Relaxed structures from a DFT study of Ga on N's site in GaN (P63mc)

They can include metastable forms and reference structures, such as a clean host or a free molecule. Learned potentials proposed many of the starting structures, and made any amorphous part.

A periodic cell (Ga151N149, charge -1, net moment 1 μB), relaxed in HSE06:
300
Lattice="15.9242 0 0 -7.9621 13.7908 0 0 0 15.534" pbc="T T T"
Ga -0.001 1.819 0
Ga 3.181 1.836 0.002
Ga 12.742 1.836 0.002
Ga -1.618 4.525 0.004
Ga 1.617 4.525 0.004
Ga -4.81 10.118 -0.001
Ga 4.809 10.118 -0.001
Ga 7.961 10.113 -0.001
Ga -6.378 12.87 0
Ga -3.227 12.935 0.003
Ga 3.226 12.935 0.003
Ga 6.376 12.87 0
Ga 0 7.104 0.105
Ga -1.75 10.3 0.127
Ga 1.749 10.299 0.127
N -0.001 1.826 1.955
N 3.181 1.833 1.956
N 6.366 1.846 1.951
N 9.557 1.846 1.951
N 12.742 1.833 1.956
N -1.601 4.566 1.962
N 1.6 4.566 1.962
N 4.776 4.595 1.951
N 7.961 4.6 1.953
N 11.147 4.596 1.951
N -3.181 7.353 1.961
N 3.18 7.353 1.961
N 6.371 7.356 1.951
N 9.552 7.356 1.951
N -4.792 10.115 1.957
N 4.791 10.115 1.957
N 7.961 10.114 1.953
N -6.374 12.869 1.954
N -3.197 12.888 1.96
N -0.001 12.88 1.959
N 3.196 12.888 1.96
N 6.372 12.869 1.954
N -0.001 7.257 2.074
N -1.653 10.157 2.062
N 1.652 10.157 2.063
Ga -0.001 9.176 2.5
Ga 1.592 0.915 2.592
Ga 4.775 0.929 2.595
Ga 7.961 0.931 2.582
Ga 11.148 0.929 2.595
Ga 14.331 0.915 2.592
Ga -0.001 3.665 2.592
Ga 3.192 3.667 2.595
Ga 6.369 3.683 2.587
Ga 9.554 3.683 2.587
Ga 12.731 3.667 2.594
Ga -1.615 6.4 2.627
Ga 1.613 6.4 2.627
Ga 4.777 6.435 2.58
Ga 7.961 6.438 2.587
Ga 11.146 6.435 2.58
Ga -3.213 9.185 2.619
Ga 3.211 9.185 2.62
Ga 6.375 9.192 2.59
Ga 9.548 9.193 2.59
Ga -4.78 11.953 2.59
Ga -1.599 11.991 2.63
Ga 1.598 11.991 2.63
Ga 4.779 11.953 2.59
Ga 7.961 11.95 2.591
N 1.593 0.917 4.545
N 4.777 0.926 4.546
N 7.961 0.933 4.537
N 11.146 0.926 4.546
N 14.33 0.917 4.545
N -0.001 3.669 4.545
N 3.191 3.671 4.546
N 6.371 3.68 4.541
N 9.552 3.68 4.541
N 12.732 3.671 4.546
N 4.786 6.431 4.536
N 7.961 6.436 4.541
N 11.137 6.431 4.536
N -0.001 9.19 4.505
N 6.374 9.192 4.543
N 9.549 9.192 4.543
N -4.781 11.953 4.543
N 4.78 11.953 4.543
N 7.961 11.95 4.544
N -1.613 6.418 4.572
N 1.611 6.418 4.572
N -3.203 9.186 4.564
N 3.201 9.186 4.564
N -1.595 11.974 4.57
N 1.593 11.974 4.57
Ga -0.001 7.354 5.145
Ga -1.588 10.11 5.147
Ga 1.587 10.11 5.147
Ga -0.001 1.834 5.181
Ga 3.184 1.837 5.183
Ga 6.37 1.844 5.179
Ga 9.553 1.844 5.179
Ga 12.738 1.837 5.183
Ga -1.596 4.581 5.183
Ga 1.595 4.581 5.183
Ga 4.779 4.597 5.179
Ga 7.961 4.599 5.178
Ga 11.144 4.597 5.179
Ga -3.199 7.346 5.181
Ga 3.198 7.346 5.181
Ga 6.371 7.354 5.178
Ga 9.552 7.354 5.178
Ga -4.787 10.116 5.181
Ga 4.786 10.116 5.181
Ga 7.961 10.112 5.181
Ga -6.372 12.87 5.18
Ga -3.195 12.879 5.183
Ga -0.001 12.891 5.184
Ga 3.193 12.879 5.183
Ga 6.37 12.87 5.181
N -0.001 1.833 7.132
N 3.183 1.837 7.134
N 6.369 1.843 7.132
N 9.554 1.843 7.132
N 12.74 1.837 7.134
N -1.594 4.58 7.128
N 1.593 4.58 7.128
N 4.778 4.597 7.132
N 7.961 4.598 7.132
N 11.145 4.597 7.132
N -3.198 7.348 7.121
N -0.001 7.347 7.106
N 3.197 7.348 7.121
N 6.37 7.355 7.131
N 9.552 7.355 7.131
N -4.79 10.119 7.126
N -1.598 10.117 7.107
N 1.597 10.117 7.107
N 4.788 10.119 7.126
N 7.961 10.113 7.133
N -6.373 12.871 7.132
N -3.197 12.879 7.128
N -0.001 12.888 7.123
N 3.196 12.879 7.128
N 6.371 12.871 7.132
Ga -1.602 6.428 7.732
Ga 1.6 6.428 7.732
Ga -3.194 9.19 7.734
Ga -0.001 9.192 7.726
Ga 3.193 9.19 7.735
Ga -1.594 11.963 7.734
Ga 1.593 11.963 7.734
Ga 1.592 0.918 7.769
Ga 4.777 0.922 7.77
Ga 7.961 0.927 7.772
Ga 11.146 0.922 7.77
Ga 14.331 0.918 7.769
Ga -0.001 3.672 7.769
Ga 3.186 3.675 7.77
Ga 6.369 3.68 7.77
Ga 9.554 3.68 7.77
Ga 12.737 3.675 7.77
Ga 4.78 6.435 7.773
Ga 7.961 6.437 7.77
Ga 11.143 6.435 7.773
Ga 6.37 9.193 7.77
Ga 9.552 9.193 7.77
Ga -4.78 11.953 7.769
Ga 4.779 11.953 7.769
Ga 7.961 11.951 7.769
N 1.592 0.917 9.72
N 4.777 0.925 9.719
N 7.961 0.928 9.722
N 11.146 0.925 9.719
N 14.331 0.917 9.72
N -0.001 3.674 9.717
N 3.188 3.675 9.719
N 6.369 3.681 9.722
N 9.554 3.681 9.722
N 12.735 3.675 9.719
N -1.617 6.418 9.671
N 1.615 6.418 9.671
N 4.779 6.435 9.723
N 7.961 6.438 9.722
N 11.144 6.435 9.723
N -3.208 9.183 9.674
N -0.001 9.193 9.675
N 3.206 9.183 9.674
N 6.371 9.193 9.721
N 9.551 9.193 9.721
N -4.778 11.952 9.718
N -1.594 11.981 9.673
N 1.593 11.981 9.673
N 4.777 11.952 9.718
N 7.961 11.952 9.72
Ga -0.001 7.314 10.255
Ga -3.178 7.358 10.348
Ga 3.177 7.358 10.348
Ga -1.623 10.133 10.256
Ga 1.621 10.133 10.256
Ga -0.001 12.871 10.344
Ga -0.001 1.838 10.357
Ga 3.184 1.839 10.356
Ga 6.369 1.842 10.359
Ga 9.554 1.842 10.359
Ga 12.739 1.839 10.356
Ga -1.594 4.597 10.352
Ga 1.593 4.597 10.352
Ga 4.775 4.599 10.36
Ga 7.961 4.6 10.358
Ga 11.148 4.599 10.36
Ga 6.368 7.356 10.36
Ga 9.555 7.356 10.36
Ga -4.775 10.11 10.355
Ga 4.774 10.11 10.355
Ga 7.961 10.113 10.357
Ga -6.369 12.87 10.357
Ga -3.183 12.874 10.351
Ga 3.182 12.874 10.351
Ga 6.368 12.87 10.357
N -0.001 7.271 12.156
N -1.658 10.16 12.162
N 1.656 10.16 12.162
N -0.001 1.832 12.307
N 3.182 1.838 12.304
N 6.37 1.844 12.31
N 9.553 1.844 12.31
N 12.741 1.837 12.304
N -1.595 4.585 12.3
N 1.594 4.585 12.3
N 4.775 4.602 12.311
N 7.961 4.601 12.309
N 11.148 4.602 12.311
N -3.172 7.363 12.306
N 3.171 7.362 12.306
N 6.366 7.355 12.312
N 9.557 7.355 12.312
N -4.78 10.113 12.306
N 4.778 10.113 12.306
N 7.961 10.113 12.308
N -6.371 12.87 12.308
N -3.19 12.882 12.3
N -0.001 12.871 12.301
N 3.189 12.881 12.3
N 6.37 12.87 12.308
Ga -0.001 9.194 12.634
Ga 1.593 0.917 12.943
Ga 4.775 0.923 12.94
Ga 7.961 0.916 12.946
Ga 11.147 0.923 12.94
Ga 14.33 0.917 12.943
Ga -0.001 3.675 12.941
Ga 3.182 3.677 12.941
Ga 6.368 3.684 12.946
Ga 9.555 3.684 12.946
Ga 12.741 3.677 12.941
Ga -1.567 6.439 12.943
Ga 1.565 6.439 12.943
Ga 4.761 6.446 12.949
Ga 7.961 6.44 12.946
Ga 11.162 6.446 12.949
Ga -3.155 9.211 12.938
Ga 3.154 9.211 12.938
Ga 6.365 9.196 12.941
Ga 9.557 9.196 12.941
Ga -1.594 11.938 12.933
Ga 1.593 11.938 12.933
Ga -4.773 11.952 12.94
Ga 4.772 11.952 12.94
Ga 7.961 11.95 12.942
Ga -0.001 9.151 14.837
N 1.593 0.912 14.897
N 7.962 0.94 14.899
N 14.33 0.912 14.897
N 4.766 0.957 14.891
N 11.157 0.957 14.891
N -0.001 3.643 14.899
N 3.208 3.646 14.892
N 12.715 3.646 14.892
N 6.371 3.691 14.898
N 9.553 3.691 14.898
N -1.646 6.31 14.894
N 1.645 6.309 14.894
N 4.768 6.447 14.903
N 7.962 6.441 14.899
N 11.155 6.447 14.903
N -3.225 9.218 14.901
N 3.224 9.218 14.901
N 6.384 9.193 14.894
N 9.539 9.193 14.894
N 7.961 11.949 14.897
N -4.79 11.961 14.899
N 4.788 11.961 14.899
N -1.654 12.076 14.888
N 1.653 12.075 14.888
Ga 6.368 1.852 15.528
Ga 9.555 1.852 15.528
Ga 4.772 4.605 15.528
Ga 7.962 4.605 15.532
Ga 11.151 4.605 15.528
Ga -3.147 7.364 15.531
Ga 3.146 7.364 15.531
Ga 6.364 7.356 15.529
Ga 9.559 7.356 15.529
Ga -0.001 12.879 15.528

A periodic cell (Ga151N149, charge +1, net moment 3 μB), relaxed in DD-r2SCAN (18.4% exact exchange):
300
Lattice="15.8551 0 0 -7.9275 13.7309 0 0 0 15.4707" pbc="T T T"
Ga -0.001 1.819 0
Ga 3.168 1.829 0.001
Ga 12.686 1.829 0.001
Ga -1.615 4.51 0.005
Ga 1.613 4.51 0.005
Ga 7.927 4.577 -0.001
Ga -3.177 7.32 0.01
Ga 3.176 7.32 0.01
Ga -4.829 10.078 0.005
Ga 4.828 10.078 0.005
Ga 7.927 10.072 0.001
Ga -6.353 12.822 0
Ga -0.001 12.822 0.01
Ga 6.352 12.822 0
Ga -3.215 12.874 0.005
Ga 3.214 12.873 0.005
Ga -0.001 6.993 0.125
Ga -1.872 10.234 0.125
Ga 1.87 10.234 0.125
N -0.001 1.828 1.944
N 3.168 1.83 1.944
N 6.34 1.832 1.942
N 9.514 1.832 1.942
N 12.686 1.83 1.944
N -1.59 4.566 1.949
N 1.589 4.567 1.949
N 4.756 4.575 1.942
N 7.927 4.577 1.943
N 11.098 4.575 1.942
N 6.343 7.324 1.942
N 9.511 7.324 1.942
N -4.768 10.071 1.949
N 4.767 10.071 1.949
N 7.927 10.072 1.944
N -6.345 12.817 1.944
N -3.179 12.824 1.949
N 3.178 12.824 1.949
N 6.344 12.817 1.944
N -3.171 7.323 1.953
N -0.001 7.273 2.016
N 3.17 7.323 1.953
N -1.63 10.095 2.016
N 1.628 10.095 2.016
N -0.001 12.815 1.953
Ga 1.584 0.915 2.582
Ga 4.753 0.925 2.585
Ga 7.927 0.926 2.578
Ga 11.1 0.925 2.585
Ga 14.27 0.915 2.582
Ga -0.001 3.654 2.584
Ga 3.178 3.655 2.585
Ga 6.343 3.663 2.579
Ga 9.511 3.663 2.579
Ga 12.676 3.655 2.585
Ga -1.615 6.384 2.619
Ga 1.614 6.384 2.619
Ga 4.765 6.402 2.578
Ga 7.927 6.406 2.579
Ga 11.088 6.402 2.578
Ga -3.207 9.141 2.619
Ga 3.205 9.141 2.619
Ga -0.001 9.154 2.556
Ga 6.351 9.151 2.585
Ga 9.502 9.151 2.585
Ga -4.764 11.904 2.584
Ga -1.592 11.937 2.619
Ga 1.591 11.937 2.619
Ga 4.763 11.904 2.584
Ga 7.927 11.901 2.582
N 1.585 0.916 4.524
N 4.756 0.919 4.525
N 7.927 0.921 4.521
N 11.098 0.919 4.525
N 14.269 0.916 4.524
N -0.001 3.659 4.524
N 3.173 3.66 4.525
N 6.342 3.662 4.522
N 9.512 3.662 4.522
N 12.68 3.66 4.525
N -1.595 6.401 4.547
N 1.593 6.401 4.547
N 4.761 6.405 4.521
N 7.927 6.407 4.522
N 11.093 6.405 4.521
N -3.182 9.15 4.547
N 3.18 9.15 4.547
N -0.001 9.154 4.508
N 6.344 9.152 4.525
N 9.509 9.152 4.525
N -4.759 11.901 4.524
N -1.587 11.911 4.547
N 1.586 11.911 4.547
N 4.758 11.901 4.524
N 7.927 11.9 4.524
Ga -0.001 1.828 5.159
Ga 3.169 1.83 5.161
Ga 6.341 1.834 5.159
Ga 9.512 1.834 5.159
Ga 12.684 1.83 5.161
Ga -1.588 4.565 5.164
Ga 1.587 4.565 5.164
Ga 4.759 4.575 5.159
Ga 7.927 4.577 5.157
Ga 11.095 4.575 5.159
Ga -3.185 7.316 5.167
Ga -0.001 7.323 5.154
Ga 3.183 7.316 5.167
Ga 6.344 7.321 5.159
Ga 9.509 7.321 5.159
Ga -4.769 10.074 5.164
Ga -1.587 10.07 5.154
Ga 1.585 10.07 5.154
Ga 4.767 10.074 5.164
Ga 7.927 10.07 5.161
Ga -6.345 12.817 5.159
Ga -3.182 12.823 5.164
Ga -0.001 12.831 5.167
Ga 3.18 12.823 5.164
Ga 6.344 12.817 5.159
N -0.001 1.829 7.101
N 3.17 1.83 7.102
N 6.341 1.832 7.102
N 9.512 1.832 7.102
N 12.684 1.83 7.102
N -1.587 4.568 7.101
N 1.585 4.568 7.101
N 4.757 4.576 7.102
N 7.927 4.577 7.101
N 11.097 4.576 7.102
N -3.18 7.318 7.1
N -0.001 7.322 7.102
N 3.179 7.318 7.1
N 6.342 7.323 7.102
N 9.511 7.323 7.102
N -4.766 10.074 7.101
N -1.588 10.07 7.102
N 1.586 10.07 7.102
N 4.764 10.074 7.101
N 7.927 10.07 7.102
N -6.344 12.817 7.101
N -3.18 12.821 7.101
N -0.001 12.825 7.1
N 3.178 12.821 7.101
N 6.343 12.817 7.101
Ga 1.584 0.915 7.735
Ga 4.755 0.92 7.736
Ga 7.927 0.923 7.739
Ga 11.099 0.92 7.736
Ga 14.269 0.915 7.735
Ga -0.001 3.656 7.736
Ga 3.174 3.659 7.736
Ga 6.343 3.662 7.736
Ga 9.511 3.662 7.736
Ga 12.68 3.659 7.736
Ga -1.596 6.399 7.714
Ga 1.595 6.399 7.714
Ga 4.762 6.404 7.739
Ga 7.927 6.406 7.736
Ga 11.092 6.404 7.739
Ga -3.185 9.15 7.714
Ga 3.184 9.15 7.714
Ga -0.001 9.154 7.722
Ga 6.345 9.152 7.736
Ga 9.508 9.152 7.736
Ga -4.762 11.903 7.736
Ga -1.589 11.914 7.714
Ga 1.588 11.914 7.714
Ga 4.76 11.903 7.736
Ga 7.927 11.901 7.735
N 1.584 0.915 9.679
N 4.756 0.92 9.679
N 7.927 0.919 9.683
N 11.098 0.92 9.679
N 14.269 0.915 9.679
N -0.001 3.66 9.679
N 3.174 3.659 9.679
N 6.342 3.662 9.68
N 9.512 3.662 9.68
N 12.679 3.659 9.679
N -1.605 6.393 9.654
N 1.603 6.393 9.654
N 4.759 6.406 9.683
N 7.927 6.407 9.68
N 11.095 6.406 9.683
N -3.193 9.145 9.654
N 3.192 9.145 9.654
N -0.001 9.154 9.688
N 6.345 9.152 9.679
N 9.508 9.152 9.679
N -4.759 11.901 9.679
N -1.589 11.923 9.654
N 1.588 11.923 9.654
N 4.757 11.901 9.679
N 7.927 11.901 9.679
Ga -0.001 7.272 10.224
Ga -1.63 10.095 10.224
Ga 1.629 10.095 10.224
Ga -0.001 1.828 10.312
Ga 3.169 1.83 10.31
Ga 6.341 1.834 10.313
Ga 9.512 1.834 10.313
Ga 12.685 1.83 10.31
Ga -1.59 4.567 10.307
Ga 1.589 4.567 10.307
Ga 4.758 4.576 10.313
Ga 7.927 4.577 10.313
Ga 11.096 4.576 10.313
Ga -3.176 7.321 10.305
Ga 3.174 7.321 10.305
Ga 6.344 7.322 10.313
Ga 9.51 7.322 10.313
Ga -4.768 10.071 10.307
Ga 4.767 10.071 10.307
Ga 7.927 10.071 10.31
Ga -6.345 12.817 10.312
Ga -3.178 12.824 10.307
Ga -0.001 12.82 10.305
Ga 3.177 12.824 10.307
Ga 6.344 12.817 10.312
N -0.001 7.263 12.168
N -1.638 10.099 12.168
N 1.637 10.099 12.168
N -0.001 1.828 12.256
N 3.168 1.83 12.253
N 6.343 1.831 12.258
N 9.511 1.831 12.258
N 12.686 1.83 12.253
N -1.588 4.569 12.253
N 1.586 4.569 12.253
N 4.756 4.578 12.258
N 7.927 4.577 12.257
N 11.098 4.578 12.258
N -3.166 7.327 12.259
N 3.164 7.327 12.259
N 6.341 7.322 12.258
N 9.513 7.322 12.258
N -4.765 10.072 12.253
N 4.763 10.072 12.253
N 7.927 10.072 12.253
N -6.345 12.817 12.256
N -3.178 12.821 12.253
N -0.001 12.809 12.259
N 3.176 12.821 12.253
N 6.343 12.817 12.256
Ga -0.001 9.154 12.446
Ga 1.585 0.915 12.888
Ga 4.754 0.921 12.884
Ga 7.927 0.916 12.892
Ga 11.1 0.921 12.884
Ga 14.269 0.915 12.888
Ga -0.001 3.656 12.887
Ga 3.175 3.657 12.884
Ga 6.343 3.663 12.89
Ga 9.511 3.663 12.89
Ga 12.679 3.657 12.884
Ga -1.588 6.396 12.878
Ga 1.586 6.396 12.878
Ga 4.756 6.407 12.892
Ga 7.927 6.406 12.89
Ga 11.097 6.407 12.892
Ga -3.182 9.158 12.878
Ga 3.181 9.158 12.878
Ga 6.348 9.153 12.884
Ga 9.506 9.153 12.884
Ga -4.762 11.903 12.887
Ga -1.595 11.907 12.878
Ga 1.594 11.907 12.878
Ga 4.761 11.903 12.887
Ga 7.927 11.9 12.888
N 1.585 0.916 14.834
N 4.75 0.941 14.829
N 7.927 0.916 14.838
N 11.104 0.941 14.829
N 14.269 0.916 14.834
N -0.001 3.649 14.838
N 3.19 3.644 14.829
N 12.664 3.644 14.829
N 6.345 3.664 14.834
N 9.509 3.664 14.834
N -1.624 6.336 14.833
N 1.623 6.336 14.833
N 4.756 6.408 14.838
N 7.927 6.404 14.834
N 11.098 6.408 14.838
N 6.367 9.146 14.829
N 9.487 9.146 14.829
N -3.253 9.157 14.833
Ga -0.001 9.154 14.769
N 3.252 9.157 14.833
N -4.768 11.906 14.838
N 4.767 11.906 14.838
N 7.927 11.9 14.834
N -1.63 11.969 14.833
N 1.628 11.969 14.833
Ga 6.343 1.838 15.469
Ga 9.51 1.838 15.469
Ga 4.763 4.575 15.469
Ga 11.091 4.575 15.469
Ga 6.346 7.318 15.469
Ga 9.507 7.318 15.469

A periodic cell (Ga151N149, net moment 2 μB), relaxed in DD-r2SCAN (18.4% exact exchange):
300
Lattice="15.8551 0 0 -7.9275 13.7309 0 0 0 15.4707" pbc="T T T"
Ga -0.001 1.821 -0.001
Ga 3.169 1.83 0
Ga 12.685 1.83 0
Ga -1.609 4.525 0.002
Ga 1.607 4.525 0.002
Ga -3.164 7.327 0.003
Ga 3.163 7.327 0.003
Ga -4.814 10.076 0.001
Ga 4.812 10.076 0.002
Ga 7.927 10.071 0
Ga -6.351 12.82 -0.001
Ga -0.001 12.807 0.003
Ga 6.35 12.82 -0.001
Ga -3.206 12.861 0.001
Ga 3.204 12.861 0.002
Ga 0 7.053 0.157
Ga -1.821 10.205 0.156
Ga 1.819 10.204 0.157
N -0.001 1.827 1.944
N 3.168 1.829 1.944
N 6.34 1.833 1.942
N 9.514 1.833 1.942
N 12.686 1.829 1.944
N -1.592 4.563 1.949
N 1.591 4.563 1.949
N 4.757 4.575 1.942
N 7.927 4.577 1.944
N 11.097 4.575 1.942
N 6.344 7.324 1.942
N 9.51 7.324 1.942
N -4.772 10.071 1.948
N 4.771 10.071 1.949
N 7.927 10.073 1.944
N -6.346 12.817 1.944
N -3.181 12.828 1.948
N 3.179 12.828 1.949
N 6.344 12.817 1.944
N -3.172 7.323 1.954
N 3.17 7.323 1.954
N -0.001 12.816 1.954
N -0.001 7.254 2.06
N -1.646 10.104 2.059
N 1.645 10.104 2.06
Ga 0 9.154 2.535
Ga 1.584 0.915 2.58
Ga 4.753 0.925 2.582
Ga 7.927 0.924 2.575
Ga 11.101 0.925 2.582
Ga 14.27 0.915 2.58
Ga -0.001 3.655 2.581
Ga 3.177 3.654 2.582
Ga 6.343 3.663 2.578
Ga 9.511 3.663 2.578
Ga 12.677 3.654 2.582
Ga -1.617 6.38 2.626
Ga 1.615 6.38 2.626
Ga 4.763 6.404 2.575
Ga 7.927 6.406 2.578
Ga 11.091 6.404 2.575
Ga -3.211 9.141 2.626
Ga 3.21 9.141 2.626
Ga 6.351 9.152 2.582
Ga 9.503 9.152 2.582
Ga -4.763 11.903 2.581
Ga -1.595 11.941 2.626
Ga 1.594 11.941 2.626
Ga 4.761 11.903 2.581
Ga 7.927 11.901 2.581
N 1.585 0.916 4.524
N 4.755 0.921 4.524
N 7.927 0.925 4.519
N 11.099 0.921 4.524
N 14.269 0.916 4.524
N -0.001 3.658 4.523
N 3.175 3.658 4.524
N 6.343 3.662 4.522
N 9.511 3.662 4.522
N 12.679 3.658 4.524
N 4.764 6.403 4.519
N 7.927 6.406 4.522
N 11.089 6.403 4.519
N -0.001 9.154 4.504
N 6.346 9.152 4.524
N 9.507 9.152 4.524
N -4.76 11.902 4.523
N 4.759 11.902 4.523
N 7.927 11.9 4.524
N -1.601 6.396 4.553
N 1.6 6.396 4.553
N -3.189 9.147 4.553
N 3.188 9.147 4.553
N -1.589 11.919 4.553
N 1.587 11.919 4.553
Ga -0.001 7.323 5.142
Ga -1.586 10.069 5.142
Ga 1.585 10.069 5.141
Ga -0.001 1.828 5.159
Ga 3.17 1.831 5.161
Ga 6.341 1.834 5.159
Ga 9.512 1.834 5.159
Ga 12.684 1.831 5.161
Ga -1.588 4.563 5.164
Ga 1.587 4.563 5.164
Ga 4.759 4.575 5.159
Ga 7.927 4.577 5.158
Ga 11.095 4.575 5.159
Ga -3.188 7.314 5.167
Ga 3.187 7.314 5.167
Ga 6.344 7.321 5.159
Ga 9.509 7.321 5.159
Ga -4.771 10.075 5.164
Ga 4.77 10.075 5.164
Ga 7.927 10.07 5.161
Ga -6.345 12.817 5.159
Ga -3.183 12.825 5.164
Ga -0.001 12.834 5.167
Ga 3.182 12.825 5.164
Ga 6.344 12.817 5.159
N -0.001 1.828 7.102
N 3.17 1.83 7.103
N 6.341 1.833 7.102
N 9.513 1.833 7.102
N 12.684 1.83 7.103
N -1.587 4.563 7.1
N 1.586 4.563 7.1
N 4.757 4.576 7.102
N 7.927 4.577 7.102
N 11.097 4.576 7.102
N -3.184 7.316 7.096
N -0.001 7.317 7.087
N 3.183 7.316 7.096
N 6.343 7.323 7.102
N 9.511 7.323 7.102
N -4.77 10.076 7.099
N -1.592 10.073 7.087
N 1.59 10.073 7.087
N 4.768 10.076 7.1
N 7.927 10.07 7.103
N -6.345 12.817 7.102
N -3.183 12.823 7.099
N -0.001 12.83 7.096
N 3.182 12.823 7.1
N 6.344 12.817 7.102
Ga 1.584 0.915 7.737
Ga 4.755 0.919 7.739
Ga 7.927 0.922 7.741
Ga 11.099 0.919 7.739
Ga 14.269 0.915 7.737
Ga -0.001 3.657 7.738
Ga 3.173 3.659 7.739
Ga 6.342 3.662 7.738
Ga 9.512 3.662 7.738
Ga 12.681 3.659 7.739
Ga -1.596 6.399 7.706
Ga 1.595 6.399 7.706
Ga 4.761 6.405 7.741
Ga 7.927 6.407 7.738
Ga 11.092 6.405 7.741
Ga -3.184 9.15 7.706
Ga 3.183 9.15 7.706
Ga -0.001 9.154 7.702
Ga 6.345 9.153 7.739
Ga 9.509 9.153 7.739
Ga -4.761 11.903 7.738
Ga -1.589 11.913 7.706
Ga 1.587 11.913 7.706
Ga 4.76 11.903 7.738
Ga 7.927 11.901 7.737
N -1.609 6.392 9.638
N 1.608 6.392 9.638
N -3.197 9.142 9.638
N 3.195 9.142 9.638
N -0.001 9.154 9.644
N -1.588 11.928 9.638
N 1.587 11.928 9.638
N 1.584 0.915 9.68
N 4.755 0.92 9.681
N 7.927 0.92 9.683
N 11.098 0.92 9.681
N 14.269 0.915 9.68
N -0.001 3.661 9.68
N 3.174 3.659 9.681
N 6.342 3.662 9.681
N 9.512 3.662 9.681
N 12.68 3.659 9.681
N 4.76 6.406 9.684
N 7.927 6.407 9.681
N 11.094 6.406 9.683
N 6.345 9.152 9.681
N 9.508 9.152 9.681
N -4.758 11.901 9.68
N 4.757 11.901 9.68
N 7.927 11.901 9.68
Ga -0.001 7.283 10.21
Ga -1.621 10.089 10.21
Ga 1.619 10.089 10.21
Ga -0.001 1.831 10.314
Ga 3.17 1.831 10.313
Ga 6.342 1.832 10.316
Ga 9.512 1.832 10.316
Ga 12.684 1.831 10.313
Ga -1.589 4.576 10.309
Ga 1.588 4.576 10.309
Ga 4.757 4.577 10.316
Ga 7.927 4.577 10.314
Ga 11.097 4.577 10.316
Ga -3.17 7.324 10.303
Ga 3.169 7.324 10.303
Ga 6.342 7.322 10.316
Ga 9.512 7.322 10.316
Ga -4.76 10.068 10.309
Ga 4.759 10.068 10.309
Ga 7.927 10.07 10.313
Ga -6.343 12.816 10.314
Ga -3.172 12.819 10.309
Ga -0.001 12.814 10.303
Ga 3.17 12.819 10.309
Ga 6.342 12.816 10.314
N -0.001 7.246 12.114
N -1.653 10.108 12.114
N 1.652 10.108 12.114
N -0.001 1.829 12.258
N 3.169 1.83 12.256
N 6.343 1.831 12.26
N 9.51 1.831 12.26
N 12.684 1.83 12.256
N -1.589 4.571 12.254
N 1.588 4.571 12.254
N 4.757 4.579 12.26
N 7.927 4.577 12.258
N 11.097 4.579 12.26
N -3.163 7.328 12.256
N 3.162 7.328 12.256
N 6.34 7.321 12.26
N 9.514 7.321 12.26
N -4.764 10.07 12.254
N 4.763 10.07 12.254
N 7.927 10.071 12.256
N -6.344 12.816 12.258
N -3.175 12.821 12.254
N -0.001 12.806 12.256
N 3.174 12.821 12.254
N 6.343 12.816 12.258
Ga -0.001 9.154 12.545
Ga 1.585 0.916 12.889
Ga 4.755 0.917 12.885
Ga 7.927 0.906 12.892
Ga 11.098 0.917 12.885
Ga 14.269 0.916 12.889
Ga -0.001 3.661 12.886
Ga 3.172 3.66 12.885
Ga 6.342 3.662 12.891
Ga 9.512 3.662 12.891
Ga 12.682 3.66 12.885
Ga -1.566 6.413 12.874
Ga 1.565 6.413 12.874
Ga 4.748 6.412 12.892
Ga 7.927 6.407 12.891
Ga 11.106 6.412 12.892
Ga -3.157 9.168 12.874
Ga 3.156 9.168 12.874
Ga 6.343 9.154 12.885
Ga 9.511 9.154 12.885
Ga -4.757 11.9 12.886
Ga -1.591 11.88 12.874
Ga 1.59 11.88 12.874
Ga 4.756 11.9 12.886
Ga 7.927 11.9 12.889
Ga -0.001 9.154 14.747
N 1.585 0.915 14.835
N 4.75 0.938 14.831
N 7.927 0.912 14.839
N 11.104 0.938 14.831
N 14.269 0.915 14.835
N -0.001 3.649 14.837
N 3.187 3.645 14.831
N 12.667 3.645 14.831
N 6.344 3.663 14.836
N 9.51 3.663 14.836
N -1.612 6.344 14.835
N 1.611 6.344 14.835
N 4.753 6.41 14.839
N 7.927 6.405 14.836
N 11.101 6.41 14.839
N 6.364 9.148 14.831
N 9.49 9.148 14.831
N -3.24 9.163 14.835
N 3.239 9.163 14.835
N -4.769 11.907 14.837
N 4.767 11.907 14.837
N 7.927 11.9 14.835
N -1.628 11.955 14.835
N 1.627 11.954 14.835
Ga 6.344 1.834 15.467
Ga 9.51 1.834 15.467
Ga 4.76 4.578 15.467
Ga 7.927 4.577 15.469
Ga 11.094 4.578 15.467
Ga 6.343 7.32 15.467
Ga 9.511 7.32 15.467
